Relaxed surfaces of CuInSe2 (Pmc21)

Miller indices refer to the conventional cell with roughly a = 4.1 Å, b = 7.1 Å, c = 6.7 Å. A slab's termination, or an adsorbate's site, needn't be the most stable one. Unless it was free, the lattice is the bulk crystal's, which may come from another functional.

A (010) slab (4 Cu, 4 In and 8 Se atoms), relaxed in r2SCAN+rVV10:
16
Lattice="4.0883 0 0 0 6.7264 0 0 0 26.3698" pbc="T T F"
Se 0 0.914 7.091
Cu 0 3.078 7.939
Se 2.044 4.175 8.345
In 2.044 0.098 8.456
In 2.044 3.395 10.848
Se 2.044 0.785 10.974
Cu 0 0.023 11.981
Se 0 4.349 12.159
Se 0 0.986 14.211
Cu 0 3.386 14.389
Se 2.044 4.148 15.396
In 2.044 0.032 15.522
In 2.044 3.461 17.914
Se 2.044 0.812 18.025
Cu 0 6.441 18.431
Se 0 4.277 19.279

A (113) slab (12 Cu, 12 In and 24 Se atoms), relaxed in r2SCAN+rVV10 with the first 16 atoms held:
48
Lattice="8.1452 0 0 1.9891 12.5608 0 0 0 24.396" pbc="T T F"
Se 6.984 6.518 11.047
Se 3.158 6.744 10.957
Se 2.935 0.842 11.197
Cu 1.034 2.315 11.226
In 5.092 2.302 11.233
Se 7.254 0.857 11.44
Cu 3.007 9.075 11.531
In 7.094 9.076 11.545
Se 4.932 9.504 12.941
Se 9.251 9.73 12.851
Se 0.883 3.828 13.091
In 3.04 5.288 13.126
Cu 7.127 5.301 13.12
Se 5.202 3.843 13.334
In 5.042 12.062 13.439
Cu 9.1 12.062 13.424
Se 3.099 0.352 6.979
Se 7.042 0.699 7.023
Se 5.32 7.304 7.325
Se 9.131 7.461 7.41
In 3.256 8.519 8.057
Cu 7.141 8.544 8.098
In 2.995 2.48 8.182
Cu 6.919 2.592 8.26
Se 0.798 3.527 9.118
Se 5.064 3.821 9.072
Cu 5.059 12.053 9.139
In 9.124 11.997 9.191
Se 6.958 10.5 9.373
Cu 5.076 6.376 9.503
In 0.984 6.099 9.618
Se 3.171 10.554 9.62
Se 5.198 0.228 14.749
Se 2.868 12.457 14.785
Se 6.973 6.799 15.006
In 9.1 8.258 15.003
Se 3.216 6.935 15.16
Cu 5.244 8.512 15.172
In 0.984 2.442 15.402
Cu 4.986 2.683 15.466
Cu 2.74 5.034 16.363
Cu 3.018 10.75 16.388
In 6.953 10.785 16.382
Se 6.99 2.939 16.757
Se 3.071 2.856 16.866
In 8.251 5.308 17.023
Se 4.879 9.668 17.23
Se 9.179 9.734 17.151

A (012) slab (8 Cu, 8 In and 16 Se atoms), relaxed in r2SCAN+rVV10 with the first 12 atoms held:
32
Lattice="4.0883 0 0 0 15.6129 0 0 0 26.151" pbc="T T F"
Cu 0 1.073 11.085
Se 2.044 2.315 11.338
Se 0 9.144 12.023
Cu 0 6.722 12.115
In 2.044 13.498 12.62
Se 0 15.092 12.911
Se 2.044 6.137 13.24
In 2.044 3.563 13.636
Cu 0 10.328 14.12
Se 2.044 11.571 14.373
Cu 0 0.364 15.15
Se 0 2.786 15.059
Se 2.044 3.35 7.203
Se 2.044 8.895 8.026
In 2.044 1.158 8.309
Cu 0 7.882 8.517
Se 0 15.346 8.935
In 2.044 4.359 9.575
Cu 0 13.153 9.72
Se 0 5.921 9.877
Se 2.044 12.3 10.282
In 2.044 9.609 10.451
Se 0 8.464 15.748
In 2.044 6.791 15.811
Se 2.044 15.449 16.224
In 2.044 12.852 16.718
Cu 0 10.243 17.113
Cu 0 3.751 17.375
Se 2.044 5.069 17.667
In 2.044 1.807 17.939
Se 0 12.201 18.222
Se 0 2.225 19.412

A (111) slab (8 Cu, 8 In and 16 Se atoms), relaxed in r2SCAN+rVV10 with the first 12 atoms held:
32
Lattice="7.8714 0 0 2.1234 7.8635 0 0 0 26.3566" pbc="T T F"
Se 8.681 7.015 11.736
Se 7.451 3.385 11.771
Se 2.453 0.252 12.167
Se 3.683 4.394 12.386
In 1.811 2.66 12.925
Cu 2.862 6.609 12.927
Cu 5.736 3.692 13.43
In 6.808 7.635 13.443
Se 5.327 1.832 14.9
Se 6.557 5.463 14.866
Se 2.453 6.564 15.297
Se 1.56 2.842 15.515
In 7.21 3.82 7.436
Se 0.995 1.369 8.618
Se 1.778 4.953 8.682
Cu 2.548 7.07 8.652
Se 4.661 1.791 8.972
Se 5.831 5.915 9.179
Cu 2.849 0.246 9.732
In 4.002 4.17 9.788
In 6.855 1.303 10.266
Cu 7.847 5.263 10.27
In 7.592 1.118 16.046
Cu 8.562 5.091 16.205
Cu 3.651 2.182 16.645
In 4.638 5.952 16.647
Se 3.198 0.218 18.018
Se 4.259 3.922 18.149
Cu 6.476 3.308 18.33
In 7.661 7.149 18.333
Se 8.338 4.737 18.549
Se 7.348 1.115 18.624

A (013) slab (10 Cu, 10 In and 20 Se atoms), relaxed in r2SCAN+rVV10 with the first 15 atoms held:
40
Lattice="4.0883 0 0 0 22.1791 0 0 0 24.9205" pbc="T T F"
Se 0 14.772 10.897
Cu 0 22.056 11.1
Se 0 2.289 11.341
Cu 0 9.888 11.443
Se 2.044 11.084 11.864
Se 2.044 21.323 12.135
In 2.044 18.718 12.175
In 2.044 6.52 12.528
Se 0 8.059 13.034
Cu 0 15.343 13.236
Se 0 17.755 13.477
Cu 0 3.175 13.58
Se 2.044 4.371 14.001
In 2.044 12.005 14.311
Se 2.044 14.61 14.271
Se 2.044 2.637 7.347
Cu 0 1.534 7.715
Se 2.044 12.646 7.848
In 2.044 20.098 7.941
In 2.044 10.32 8.642
Se 0 21.609 8.76
Se 0 8.85 9.128
Cu 0 6.565 9.574
Se 2.044 17.938 9.65
In 2.044 2.994 9.86
Cu 0 16.873 9.895
Se 2.044 5.666 10.026
In 2.044 13.279 10.345
In 2.044 21.623 14.79
Se 0 1.089 14.911
Cu 0 8.684 15.426
Se 0 11.132 15.599
Cu 0 18.371 15.902
In 2.044 16.304 16.232
Cu 0 2.748 16.416
Se 2.044 19.634 16.351
In 2.044 5.523 16.453
Se 2.044 8.065 16.455
Se 0 16.616 17.723
Se 0 4.532 17.776

A (011) slab (12 Cu, 12 In and 24 Se atoms), relaxed in r2SCAN+rVV10 with the first 20 atoms held:
48
Lattice="8.1766 0 0 0 9.7403 0 0 0 28.9349" pbc="T T F"
Cu 0 6.544 12.035
Cu 4.088 6.544 12.035
Se 2.044 2.115 12.67
Se 6.132 2.115 12.67
Cu 0 0.855 12.817
Cu 4.088 0.855 12.817
Se 2.044 6.339 13.287
Se 6.132 6.339 13.287
In 2.044 4.016 14.465
In 6.132 4.016 14.465
Se 0 9.65 15.049
Se 4.088 9.65 15.049
In 2.044 8.044 15.269
In 6.132 8.044 15.269
Se 0 3.722 16.059
Se 4.088 3.722 16.059
Cu 0 1.448 16.9
Cu 4.088 1.448 16.9
Se 2.044 6.76 17.535
Se 6.132 6.76 17.535
Se 2.041 7.286 7.652
Se 6.136 7.286 7.652
Cu 0 1.622 8.391
Se 2.243 1.646 8.382
Se 5.934 1.646 8.382
Cu 0 6.465 8.424
Cu 4.088 6.475 8.414
In 2.054 9.011 9.537
In 6.122 9.011 9.537
Se 0 4.949 10.238
Se 4.088 4.966 10.237
In 2.053 3.325 10.346
In 6.123 3.325 10.346
Se 0 8.824 11.192
Se 4.088 8.817 11.209
Cu 4.088 5.515 17.695
Cu 0 5.441 17.775
Se 2.047 1.221 18.063
Se 6.13 1.221 18.063
In 1.969 8.67 19.37
In 6.208 8.67 19.37
Se 4.088 4.337 19.843
In 1.875 2.896 20.078
In 6.301 2.896 20.078
Se 0 4.707 20.058
Cu 4.088 6.474 20.51
Se 4.088 8.679 20.935
Se 0 8.684 20.976
